Relaxed structures from a DFT study of the aqueous cleavage of the Sn-O bond of Sn(OH)3-OSn(OH)3 (a cluster model of SnO2) by acid hydrolysis with H3O⁺; 1 further explicit water, hydrolysis

They can include metastable forms and fragments. Learned potentials proposed many of the starting structures.

The reactants' complex (11 H, 9 O and 2 Sn atoms, charge +1, singlet), relaxed in B3LYP-D4 in a continuum of water:
22
pbc="F F F"
O 2.324 -2.416 -0.09
Sn 1.739 -0.616 -0.684
O 0.279 -0.3 -2.18
O 3.067 -0.192 -2.126
O 0.005 -0.996 0.473
Sn -1.737 0.122 0.911
O -0.284 1.494 1.612
O -1.947 0.207 -1.088
O -3.067 1.515 1.473
O 1.936 1.003 0.493
O -2.304 -1.455 1.972
H 3.131 -2.688 -0.558
H -0.662 -0.032 -1.844
H 3.966 -0.439 -1.855
H -0.554 2.429 1.652
H -2.516 0.939 -1.381
H -3.969 1.155 1.475
H 0.54 0.273 -2.923
H 0.653 1.42 1.182
H 2.485 1.7 0.097
H 0.015 -1.872 0.897
H -3.1 -1.25 2.491

The products' complex (11 H, 9 O and 2 Sn atoms, charge +1, singlet), relaxed in B3LYP-D4 in a continuum of water:
22
pbc="F F F"
O 0.014 -1.456 3.258
Sn 0.257 -0.918 1.378
O 1.742 -2.568 1.334
O -1.096 0.736 1.527
O -0.849 -1.753 -0.043
Sn -0.456 1.411 -2.155
O -0.874 2.366 -3.826
O 1.486 1.347 -1.796
O -1.354 -0.328 -2.346
O 1.663 0.344 0.783
O -1.338 2.218 -0.531
H -0.625 -0.878 3.71
H 1.454 -3.417 1.716
H -1.202 1.358 0.709
H -1.039 3.126 -0.346
H 1.618 0.996 -0.879
H -1.195 -0.872 -1.533
H 2.132 -2.774 0.464
H -0.387 3.205 -3.904
H 2.553 -0.024 0.919
H -0.514 -2.635 -0.281
H -1.991 0.515 1.841
